Relaxed crystal structures

GdMg11AlSi11O36 (Pm), relaxed in r2SCAN:
{"group": "Pm", "cell": {"a": 6.704, "b": 8.156, "c": 9.179, "beta": 89.51}, "sites": [["Gd", "1a", 0.0014, 0, 0.245], ["Mg", "2c", 0.0052, 0.3423, 0.2603], ["Mg", "1a", 0.497, 0, 0.7364], ["Mg", "2c", 0.4965, 0.3337, 0.7411], ["Mg", "1b", -0.0023, 0.5, 0.7612], ["Mg", "2c", 0.0023, 0.1673, 0.7649], ["Mg", "1b", 0.5012, 0.5, 0.2367], ["Mg", "2c", 0.5001, 0.1698, 0.2342], ["Al", "1a", 0.2585, 0, 0.9908], ["Si", "1a", 0.7419, 0, 0.9899], ["Si", "2c", 0.2508, 0.3349, -0.0027], ["Si", "2c", 0.7491, 0.3358, -0.0016], ["Si", "1b", 0.2516, 0.5, 0.5015], ["Si", "1b", 0.749, 0.5, 0.5014], ["Si", "2c", 0.2521, 0.1694, 0.5038], ["Si", "2c", 0.7485, 0.169, 0.5042], ["O", "1a", 0.9903, 0, 0.93], ["O", "2c", -0.0022, 0.3346, 0.9266], ["O", "1a", 0.5093, 0, 0.074], ["O", "2c", 0.501, 0.3363, 0.0695], ["O", "1b", 0.001, 0.5, 0.4288], ["O", "2c", 0.0015, 0.1723, 0.4356], ["O", "1b", 0.4996, 0.5, 0.5736], ["O", "2c", 0.4991, 0.1674, 0.5734], ["O", "1a", 0.3074, 0, 0.377], ["O", "1a", 0.6958, 0, 0.3778], ["O", "2c", 0.3075, 0.334, 0.3765], ["O", "2c", 0.6969, 0.333, 0.3763], ["O", "1a", 0.1953, 0, 0.6268], ["O", "1a", 0.8025, 0, 0.6262], ["O", "2c", 0.1942, 0.3353, 0.6259], ["O", "2c", 0.8025, 0.3343, 0.627], ["O", "1b", 0.3044, 0.5, 0.8738], ["O", "1b", 0.6952, 0.5, 0.8735], ["O", "2c", 0.3066, 0.1776, 0.8671], ["O", "2c", 0.6928, 0.1676, 0.8718], ["O", "1b", 0.1942, 0.5, 0.1243], ["O", "1b", 0.8046, 0.5, 0.1254], ["O", "2c", 0.1987, 0.1825, 0.1274], ["O", "2c", 0.7996, 0.1755, 0.123]]}

GdMg11Si12O36 (Pmm2), relaxed in r2SCAN:
{"group": "Pmm2", "cell": {"a": 6.696, "b": 8.102, "c": 9.272}, "sites": [["Gd", "1a", 0, 0, 0.2561], ["Mg", "2g", 0, 0.3375, 0.2688], ["Mg", "1c", 0.5, 0, 0.737], ["Mg", "2h", 0.5, 0.3337, 0.7399], ["Mg", "1b", 0, 0.5, 0.761], ["Mg", "2g", 0, 0.1671, 0.7606], ["Mg", "1d", 0.5, 0.5, 0.2361], ["Mg", "2h", 0.5, 0.1685, 0.2337], ["Si", "2e", 0.2553, 0, 0.9901], ["Si", "4i", 0.2506, 0.3345, 0.9973], ["Si", "2f", 0.2513, 0.5, 0.503], ["Si", "4i", 0.2514, 0.1683, 0.5077], ["O", "1a", 0, 0, 0.9244], ["O", "2g", 0, 0.3335, 0.9258], ["O", "1c", 0.5, 0, 0.066], ["O", "2h", 0.5, 0.3358, 0.0693], ["O", "1b", 0, 0.5, 0.4325], ["O", "2g", 0, 0.1713, 0.4521], ["O", "1d", 0.5, 0.5, 0.5716], ["O", "2h", 0.5, 0.1684, 0.5747], ["O", "2e", 0.3069, 0, 0.3815], ["O", "4i", 0.3028, 0.3319, 0.3773], ["O", "2e", 0.2007, 0, 0.6311], ["O", "4i", 0.1988, 0.3367, 0.6293], ["O", "2f", 0.3054, 0.5, 0.8746], ["O", "4i", 0.3068, 0.1678, 0.8689], ["O", "2f", 0.1947, 0.5, 0.1243], ["O", "4i", 0.2052, 0.1678, 0.1142]]}

GdMg11Si12O36 (Pmm2), relaxed in r2SCAN0:
{"group": "Pmm2", "cell": {"a": 6.648, "b": 8.041, "c": 9.205}, "sites": [["Gd", "1a", 0, 0, 0.2562], ["Mg", "2g", 0, 0.3373, 0.2682], ["Mg", "1c", 0.5, 0, 0.7375], ["Mg", "2h", 0.5, 0.3338, 0.7402], ["Mg", "1b", 0, 0.5, 0.7605], ["Mg", "2g", 0, 0.1671, 0.7603], ["Mg", "1d", 0.5, 0.5, 0.2364], ["Mg", "2h", 0.5, 0.1686, 0.2339], ["Si", "2e", 0.2552, 0, 0.9902], ["Si", "4i", 0.2506, 0.3345, 0.9971], ["Si", "2f", 0.2513, 0.5, 0.5029], ["Si", "4i", 0.2515, 0.1683, 0.5079], ["O", "1a", 0, 0, 0.9248], ["O", "2g", 0, 0.3336, 0.9258], ["O", "1c", 0.5, 0, 0.0659], ["O", "2h", 0.5, 0.3359, 0.0689], ["O", "1b", 0, 0.5, 0.4325], ["O", "2g", 0, 0.1718, 0.4529], ["O", "1d", 0.5, 0.5, 0.5711], ["O", "2h", 0.5, 0.1685, 0.5747], ["O", "2e", 0.3073, 0, 0.3821], ["O", "4i", 0.3029, 0.3318, 0.3774], ["O", "2e", 0.2004, 0, 0.6311], ["O", "4i", 0.1987, 0.3368, 0.6292], ["O", "2f", 0.3056, 0.5, 0.8747], ["O", "4i", 0.3069, 0.1677, 0.8692], ["O", "2f", 0.1944, 0.5, 0.124], ["O", "4i", 0.2052, 0.1683, 0.1141]]}

GdMg11TiSi11O36 (Pm), relaxed in r2SCAN:
{"group": "Pm", "cell": {"a": 6.732, "b": 8.211, "c": 9.193, "beta": 89.04}, "sites": [["Gd", "1a", 0.0056, 0, 0.2444], ["Mg", "2c", 0.003, 0.3424, 0.2606], ["Mg", "1a", 0.4992, 0, 0.7348], ["Mg", "2c", 0.4983, 0.3347, 0.7405], ["Mg", "1b", -0.0008, 0.5, 0.7624], ["Mg", "2c", -0.0036, 0.1696, 0.7623], ["Mg", "1b", 0.4972, 0.5, 0.2354], ["Mg", "2c", 0.5053, 0.1723, 0.2378], ["Ti", "1a", 0.2565, 0, 0.992], ["Si", "1a", 0.7403, 0, 0.9905], ["Si", "2c", 0.2494, 0.3383, -0.0024], ["Si", "2c", 0.7478, 0.336, -0.0012], ["Si", "1b", 0.2519, 0.5, 0.5014], ["Si", "1b", 0.7495, 0.5, 0.5013], ["Si", "2c", 0.2525, 0.1699, 0.5041], ["Si", "2c", 0.7493, 0.1687, 0.5039], ["O", "1a", 0.9824, 0, 0.9232], ["O", "2c", -0.0056, 0.3347, 0.9254], ["O", "1a", 0.514, 0, 0.0823], ["O", "2c", 0.5012, 0.3361, 0.0711], ["O", "1b", 0.0011, 0.5, 0.4286], ["O", "2c", 0.0029, 0.1718, 0.4362], ["O", "1b", 0.5003, 0.5, 0.5734], ["O", "2c", 0.499, 0.1675, 0.5728], ["O", "1a", 0.3086, 0, 0.3772], ["O", "1a", 0.6985, 0, 0.3782], ["O", "2c", 0.3098, 0.3347, 0.3773], ["O", "2c", 0.6995, 0.3323, 0.3765], ["O", "1a", 0.1957, 0, 0.6278], ["O", "1a", 0.8007, 0, 0.6261], ["O", "2c", 0.1929, 0.3361, 0.6249], ["O", "2c", 0.8012, 0.3338, 0.6269], ["O", "1b", 0.3032, 0.5, 0.875], ["O", "1b", 0.6935, 0.5, 0.8738], ["O", "2c", 0.3078, 0.1902, 0.8645], ["O", "2c", 0.6891, 0.1668, 0.8729], ["O", "1b", 0.1925, 0.5, 0.1234], ["O", "1b", 0.8031, 0.5, 0.1255], ["O", "2c", 0.1935, 0.1937, 0.1305], ["O", "2c", 0.8002, 0.1743, 0.1218]]}

GdMg11FeSi11O36 (Pm), relaxed in r2SCAN:
{"group": "Pm", "cell": {"a": 6.727, "b": 8.197, "c": 9.192, "beta": 89.32}, "sites": [["Gd", "1a", 0.0038, 0, 0.2431], ["Mg", "2c", 0.0023, 0.3424, 0.2609], ["Mg", "1a", 0.5059, 0, 0.7325], ["Mg", "2c", 0.4983, 0.3347, 0.7405], ["Mg", "1b", 0.0004, 0.5, 0.7623], ["Mg", "2c", -0.0019, 0.1687, 0.7633], ["Mg", "1b", 0.5002, 0.5, 0.2365], ["Mg", "2c", 0.4992, 0.1712, 0.2359], ["Fe", "1a", 0.2601, 0, 0.9855], ["Si", "1a", 0.7397, 0, 0.9904], ["Si", "2c", 0.2487, 0.3374, -0.0012], ["Si", "2c", 0.7475, 0.3359, -0.0012], ["Si", "1b", 0.2523, 0.5, 0.5013], ["Si", "1b", 0.75, 0.5, 0.5017], ["Si", "2c", 0.2526, 0.1697, 0.504], ["Si", "2c", 0.7497, 0.169, 0.5031], ["O", "1a", 0.9811, 0, 0.9247], ["O", "2c", -0.0051, 0.3344, 0.926], ["O", "1a", 0.5147, 0, 0.0809], ["O", "2c", 0.5002, 0.3364, 0.0706], ["O", "1b", 0.0013, 0.5, 0.4289], ["O", "2c", 0.0027, 0.1717, 0.4355], ["O", "1b", 0.5009, 0.5, 0.5738], ["O", "2c", 0.4999, 0.1677, 0.5726], ["O", "1a", 0.3081, 0, 0.377], ["O", "1a", 0.6984, 0, 0.378], ["O", "2c", 0.3094, 0.3347, 0.3774], ["O", "2c", 0.6989, 0.3329, 0.3765], ["O", "1a", 0.1967, 0, 0.6274], ["O", "1a", 0.802, 0, 0.6261], ["O", "2c", 0.1941, 0.3359, 0.6251], ["O", "2c", 0.8026, 0.3338, 0.6269], ["O", "1b", 0.3021, 0.5, 0.8754], ["O", "1b", 0.6933, 0.5, 0.8737], ["O", "2c", 0.3063, 0.1878, 0.864], ["O", "2c", 0.6879, 0.1673, 0.8724], ["O", "1b", 0.1922, 0.5, 0.1242], ["O", "1b", 0.8029, 0.5, 0.1253], ["O", "2c", 0.1949, 0.1912, 0.1318], ["O", "2c", 0.8002, 0.1759, 0.1223]]}

GdMg11Si12O35N (Pm), relaxed in r2SCAN:
{"group": "Pm", "cell": {"a": 6.699, "b": 8.126, "c": 9.195, "beta": 89.68}, "sites": [["Gd", "1a", 0.0034, 0, 0.253], ["Mg", "2c", -0.0022, 0.3426, 0.2652], ["Mg", "1a", 0.5019, 0, 0.7349], ["Mg", "2c", 0.4984, 0.334, 0.7382], ["Mg", "1b", -0.002, 0.5, 0.7584], ["Mg", "2c", 0.0054, 0.167, 0.7579], ["Mg", "1b", 0.5, 0.5, 0.2394], ["Mg", "2c", 0.4884, 0.1657, 0.2393], ["Si", "1a", 0.2563, 0, 0.9899], ["Si", "1a", 0.7435, 0, 0.9919], ["Si", "2c", 0.2496, 0.3359, -0.0026], ["Si", "2c", 0.7483, 0.3348, -0.002], ["Si", "1b", 0.2517, 0.5, 0.5017], ["Si", "1b", 0.7487, 0.5, 0.5023], ["Si", "2c", 0.2573, 0.1632, 0.4986], ["Si", "2c", 0.7492, 0.1687, 0.5053], ["O", "1a", 0.001, 0, 0.9288], ["O", "2c", -0.0002, 0.3336, 0.9249], ["O", "1a", 0.4984, 0, 0.0675], ["O", "2c", 0.4986, 0.3349, 0.0702], ["O", "1b", -0.001, 0.5, 0.4313], ["O", "2c", 0.9985, 0.1758, 0.4385], ["O", "1b", 0.5011, 0.5, 0.5729], ["O", "2c", 0.5036, 0.1688, 0.5758], ["N", "1a", 0.3091, 0, 0.372], ["O", "1a", 0.7011, 0, 0.3813], ["O", "2c", 0.3052, 0.3372, 0.3746], ["O", "2c", 0.6961, 0.3335, 0.3764], ["O", "1a", 0.1968, 0, 0.6302], ["O", "1a", 0.8058, 0, 0.6294], ["O", "2c", 0.1986, 0.3342, 0.6265], ["O", "2c", 0.8037, 0.3356, 0.6288], ["O", "1b", 0.3059, 0.5, 0.8735], ["O", "1b", 0.6943, 0.5, 0.8747], ["O", "2c", 0.3068, 0.1669, 0.8709], ["O", "2c", 0.6947, 0.1664, 0.8724], ["O", "1b", 0.1915, 0.5, 0.1236], ["O", "1b", 0.8046, 0.5, 0.125], ["O", "2c", 0.1982, 0.1736, 0.1184], ["O", "2c", 0.7979, 0.1715, 0.121]]}

EuMg11Si12O36 (Pmm2), relaxed in r2SCAN:
{"group": "Pmm2", "cell": {"a": 6.693, "b": 8.129, "c": 9.228}, "sites": [["Eu", "1a", 0, 0, 0.2486], ["Mg", "2g", 0, 0.3385, 0.2658], ["Mg", "1c", 0.5, 0, 0.7366], ["Mg", "2h", 0.5, 0.334, 0.739], ["Mg", "1b", 0, 0.5, 0.7598], ["Mg", "2g", 0, 0.1668, 0.7615], ["Mg", "1d", 0.5, 0.5, 0.2365], ["Mg", "2h", 0.5, 0.1698, 0.2362], ["Si", "2e", 0.2559, 0, 0.9927], ["Si", "4i", 0.2509, 0.3357, 0.9975], ["Si", "2f", 0.2513, 0.5, 0.5024], ["Si", "4i", 0.2509, 0.1677, 0.5058], ["O", "1a", 0, 0, 0.9304], ["O", "2g", 0, 0.3338, 0.9249], ["O", "1c", 0.5, 0, 0.0703], ["O", "2h", 0.5, 0.337, 0.0681], ["O", "1b", 0, 0.5, 0.431], ["O", "2g", 0, 0.1751, 0.4455], ["O", "1d", 0.5, 0.5, 0.5716], ["O", "2h", 0.5, 0.1686, 0.5756], ["O", "2e", 0.3094, 0, 0.3829], ["O", "4i", 0.3038, 0.3326, 0.3764], ["O", "2e", 0.1972, 0, 0.6302], ["O", "4i", 0.1984, 0.3361, 0.6289], ["O", "2f", 0.3052, 0.5, 0.8734], ["O", "4i", 0.3061, 0.1659, 0.871], ["O", "2f", 0.1941, 0.5, 0.1241], ["O", "4i", 0.2053, 0.1753, 0.1182]]}

GdMg11GaSi11O36 (Pm), relaxed in r2SCAN:
{"group": "Pm", "cell": {"a": 6.717, "b": 8.183, "c": 9.191, "beta": 89.39}, "sites": [["Gd", "1a", 0.0028, 0, 0.2442], ["Mg", "2c", 0.0028, 0.3424, 0.2606], ["Mg", "1a", 0.5015, 0, 0.7342], ["Mg", "2c", 0.4974, 0.3342, 0.7406], ["Mg", "1b", -0.0022, 0.5, 0.7618], ["Mg", "2c", 0.0012, 0.1684, 0.7638], ["Mg", "1b", 0.4995, 0.5, 0.2361], ["Mg", "2c", 0.5005, 0.1711, 0.2359], ["Ga", "1a", 0.2598, 0, 0.9893], ["Si", "1a", 0.741, 0, 0.9901], ["Si", "2c", 0.2491, 0.3368, -0.0023], ["Si", "2c", 0.7477, 0.3358, -0.0014], ["Si", "1b", 0.2519, 0.5, 0.5013], ["Si", "1b", 0.7494, 0.5, 0.5014], ["Si", "2c", 0.2525, 0.1697, 0.5038], ["Si", "2c", 0.7493, 0.1689, 0.5038], ["O", "1a", 0.9852, 0, 0.9253], ["O", "2c", -0.0048, 0.3347, 0.9263], ["O", "1a", 0.5128, 0, 0.0795], ["O", "2c", 0.5003, 0.3362, 0.0701], ["O", "1b", 0.001, 0.5, 0.4287], ["O", "2c", 0.0023, 0.172, 0.4355], ["O", "1b", 0.5004, 0.5, 0.5736], ["O", "2c", 0.4996, 0.1676, 0.5728], ["O", "1a", 0.3079, 0, 0.377], ["O", "1a", 0.6975, 0, 0.3779], ["O", "2c", 0.3087, 0.3345, 0.3769], ["O", "2c", 0.6981, 0.3328, 0.3764], ["O", "1a", 0.1963, 0, 0.6269], ["O", "1a", 0.8021, 0, 0.626], ["O", "2c", 0.1941, 0.3358, 0.6251], ["O", "2c", 0.8025, 0.334, 0.6269], ["O", "1b", 0.3025, 0.5, 0.8745], ["O", "1b", 0.6934, 0.5, 0.8735], ["O", "2c", 0.3052, 0.1847, 0.8644], ["O", "2c", 0.6894, 0.167, 0.8724], ["O", "1b", 0.1928, 0.5, 0.124], ["O", "1b", 0.8031, 0.5, 0.1254], ["O", "2c", 0.1961, 0.1885, 0.1305], ["O", "2c", 0.8, 0.1754, 0.1224]]}

GdMg11FeSi11O36 (Pm), relaxed in HSEsol:
{"group": "Pm", "cell": {"a": 6.675, "b": 8.132, "c": 9.122, "beta": 89.36}, "sites": [["Gd", "1a", 0.0035, 0, 0.244], ["Mg", "2c", 0.0022, 0.3426, 0.2605], ["Mg", "1a", 0.5049, 0, 0.7334], ["Mg", "2c", 0.4979, 0.3347, 0.7406], ["Mg", "1b", 0.0002, 0.5, 0.762], ["Mg", "2c", -0.0012, 0.1686, 0.7632], ["Mg", "1b", 0.4999, 0.5, 0.2366], ["Mg", "2c", 0.4999, 0.1713, 0.2366], ["Fe", "1a", 0.2598, 0, 0.9871], ["Si", "1a", 0.7404, 0, 0.9911], ["Si", "2c", 0.2489, 0.3372, -0.0016], ["Si", "2c", 0.7475, 0.3358, -0.0014], ["Si", "1b", 0.252, 0.5, 0.5013], ["Si", "1b", 0.7499, 0.5, 0.5016], ["Si", "2c", 0.2525, 0.1696, 0.5041], ["Si", "2c", 0.7496, 0.169, 0.5034], ["O", "1a", 0.982, 0, 0.9253], ["O", "2c", -0.0046, 0.3345, 0.9265], ["O", "1a", 0.5145, 0, 0.0811], ["O", "2c", 0.5001, 0.3362, 0.0703], ["O", "1b", 0.0012, 0.5, 0.4292], ["O", "2c", 0.0024, 0.1718, 0.4359], ["O", "1b", 0.5007, 0.5, 0.5733], ["O", "2c", 0.4999, 0.1677, 0.5724], ["O", "1a", 0.3078, 0, 0.3772], ["O", "1a", 0.6983, 0, 0.3781], ["O", "2c", 0.3091, 0.3345, 0.3773], ["O", "2c", 0.6985, 0.3329, 0.3764], ["O", "1a", 0.1964, 0, 0.6273], ["O", "1a", 0.8022, 0, 0.6263], ["O", "2c", 0.194, 0.3359, 0.6252], ["O", "2c", 0.8027, 0.3339, 0.627], ["O", "1b", 0.3025, 0.5, 0.8749], ["O", "1b", 0.6934, 0.5, 0.8736], ["O", "2c", 0.3064, 0.187, 0.8638], ["O", "2c", 0.6884, 0.1675, 0.8726], ["O", "1b", 0.1924, 0.5, 0.1243], ["O", "1b", 0.803, 0.5, 0.1255], ["O", "2c", 0.1948, 0.1901, 0.1316], ["O", "2c", 0.8005, 0.1753, 0.1225]]}

GdMg11FeSi11O36 (P1), relaxed in r2SCAN:
{"group": "P1", "cell": {"a": 6.732, "b": 8.193, "c": 9.199, "alpha": 89.96, "beta": 89.45, "gamma": 90.06}, "sites": [["Gd", "1a", -0.0015, -0.0009, 0.2498], ["Mg", "1a", 0.0055, 0.3446, 0.266], ["Mg", "1a", -0.0002, 0.6572, 0.2654], ["Mg", "1a", 0.5008, -0.0023, 0.7339], ["Mg", "1a", 0.5008, 0.3353, 0.738], ["Mg", "1a", 0.4986, 0.6657, 0.7369], ["Mg", "1a", 0.0001, 0.5004, 0.7586], ["Mg", "1a", 0.0007, 0.1676, 0.7607], ["Mg", "1a", 0.001, 0.8324, 0.7588], ["Mg", "1a", 0.4993, 0.5, 0.2403], ["Mg", "1a", 0.4998, 0.1699, 0.238], ["Mg", "1a", 0.496, 0.8302, 0.239], ["Si", "1a", 0.2576, -0.0013, 0.9905], ["Si", "1a", 0.7428, -0.0001, 0.9912], ["Si", "1a", 0.251, 0.3365, 0.9982], ["Si", "1a", 0.251, 0.6642, 0.998], ["Si", "1a", 0.7501, 0.3356, 0.9987], ["Si", "1a", 0.7495, 0.6643, 0.9982], ["Si", "1a", 0.2509, 0.5012, 0.5018], ["Si", "1a", 0.748, 0.5002, 0.5016], ["Fe", "1a", 0.2529, 0.1685, 0.5049], ["Si", "1a", 0.2525, 0.8293, 0.5037], ["Si", "1a", 0.7481, 0.1701, 0.5046], ["Si", "1a", 0.7477, 0.8313, 0.504], ["O", "1a", 0.0018, -0.0001, 0.9309], ["O", "1a", 0.0016, 0.3332, 0.9271], ["O", "1a", 0.0003, 0.6668, 0.9251], ["O", "1a", 0.4985, 0.0001, 0.0696], ["O", "1a", 0.4995, 0.3351, 0.0694], ["O", "1a", 0.5003, 0.6647, 0.071], ["O", "1a", -0.0034, 0.5015, 0.4304], ["O", "1a", 0.9827, 0.1751, 0.4282], ["O", "1a", -0.0028, 0.8259, 0.4347], ["O", "1a", 0.5016, 0.5008, 0.5733], ["O", "1a", 0.5169, 0.1673, 0.5823], ["O", "1a", 0.5022, 0.8314, 0.5736], ["O", "1a", 0.309, 0.9792, 0.3673], ["O", "1a", 0.691, -0.002, 0.3772], ["O", "1a", 0.3058, 0.3528, 0.3658], ["O", "1a", 0.3034, 0.6665, 0.3769], ["O", "1a", 0.6903, 0.3361, 0.3764], ["O", "1a", 0.6954, 0.6673, 0.3754], ["O", "1a", 0.1929, 0.9796, 0.6346], ["O", "1a", 0.8079, -0.0024, 0.6257], ["O", "1a", 0.1926, 0.3529, 0.636], ["O", "1a", 0.1971, 0.6655, 0.6262], ["O", "1a", 0.8062, 0.3375, 0.6275], ["O", "1a", 0.8021, 0.6661, 0.6275], ["O", "1a", 0.3087, 0.5013, 0.8758], ["O", "1a", 0.6972, 0.4997, 0.8748], ["O", "1a", 0.3067, 0.1656, 0.8716], ["O", "1a", 0.3098, 0.832, 0.8738], ["O", "1a", 0.6977, 0.166, 0.8728], ["O", "1a", 0.6961, 0.8344, 0.8724], ["O", "1a", 0.1913, 0.5015, 0.1227], ["O", "1a", 0.8048, 0.5, 0.1247], ["O", "1a", 0.2011, 0.1729, 0.1219], ["O", "1a", 0.1985, 0.826, 0.1194], ["O", "1a", 0.7961, 0.1712, 0.1213], ["O", "1a", 0.797, 0.8287, 0.1207]]}

GdMg11FeSi11O36 (P1), relaxed in r2SCAN:
{"group": "P1", "cell": {"a": 7.441, "b": 8.928, "c": 10.456, "alpha": 69.59, "beta": 84.1, "gamma": 87.76}, "sites": [["Gd", "1a", -0.0003, -0.0001, 0], ["Mg", "1a", 0.0868, 0.2226, 0.4537], ["Mg", "1a", 0.3559, 0.7206, 0.9522], ["Mg", "1a", 0.4611, 0.5882, 0.4189], ["Mg", "1a", 0.4616, 0.9188, 0.4523], ["Mg", "1a", 0.518, 0.0378, 0.8996], ["Mg", "1a", 0.5239, 0.3983, 0.8923], ["Mg", "1a", 0.5415, 0.2279, 0.4147], ["Mg", "1a", 0.8814, 0.7062, 0.8875], ["Mg", "1a", 0.9125, 0.9174, 0.3631], ["Mg", "1a", 0.9624, 0.3796, 0.9412], ["Mg", "1a", 0.9682, 0.5728, 0.3725], ["Fe", "1a", 0.2884, 0.1665, 0.1899], ["Si", "1a", 0.1676, 0.48, 0.1331], ["Si", "1a", 0.2245, 0.9579, 0.7164], ["Si", "1a", 0.2294, 0.6242, 0.7177], ["Si", "1a", 0.2842, 0.8249, 0.2188], ["Si", "1a", 0.3409, 0.3128, 0.6572], ["Si", "1a", 0.6195, 0.5144, 0.1258], ["Si", "1a", 0.6826, 0.791, 0.1581], ["Si", "1a", 0.6893, 0.1731, 0.1709], ["Si", "1a", 0.735, 0.6583, 0.6153], ["Si", "1a", 0.7536, 0.9938, 0.6237], ["Si", "1a", 0.8463, 0.2973, 0.692], ["O", "1a", 0.0314, 0.5835, 0.7953], ["O", "1a", 0.0347, 0.9137, 0.8126], ["O", "1a", 0.0696, 0.4103, 0.2843], ["O", "1a", 0.0816, 0.6386, 0.0323], ["O", "1a", 0.1604, 0.9684, 0.2487], ["O", "1a", 0.1774, 0.3402, 0.0627], ["O", "1a", 0.2245, 0.16, 0.635], ["O", "1a", 0.2245, 0.6561, 0.3293], ["O", "1a", 0.243, 0.8288, 0.627], ["O", "1a", 0.2557, 0.4964, 0.632], ["O", "1a", 0.2926, 0.8784, 0.0546], ["O", "1a", 0.3202, 0.1455, 0.3667], ["O", "1a", 0.3802, 0.5915, 0.8254], ["O", "1a", 0.3907, 0.519, 0.121], ["O", "1a", 0.392, 0.9239, 0.8066], ["O", "1a", 0.4103, 0.2503, 0.8085], ["O", "1a", 0.4813, 0.3608, 0.5207], ["O", "1a", 0.4945, 0.8319, 0.2532], ["O", "1a", 0.514, 0.1958, 0.0782], ["O", "1a", 0.554, 0.6988, 0.5351], ["O", "1a", 0.5669, 0.0283, 0.5573], ["O", "1a", 0.6483, 0.7159, 0.0287], ["O", "1a", 0.6521, 0.5817, 0.2587], ["O", "1a", 0.6553, 0.325, 0.2298], ["O", "1a", 0.6765, 0.0274, 0.3137], ["O", "1a", 0.7043, 0.9691, 0.0281], ["O", "1a", 0.7196, 0.478, 0.9849], ["O", "1a", 0.7216, 0.4582, 0.712], ["O", "1a", 0.742, 0.1184, 0.7171], ["O", "1a", 0.7495, 0.7889, 0.7038], ["O", "1a", 0.8794, 0.7986, 0.2163], ["O", "1a", 0.8871, 0.1808, 0.0951], ["O", "1a", 0.9025, 0.6968, 0.5], ["O", "1a", 0.9244, 0.0363, 0.5079], ["O", "1a", 0.9328, 0.3607, 0.5371], ["O", "1a", 0.9633, 0.2475, 0.8225]]}
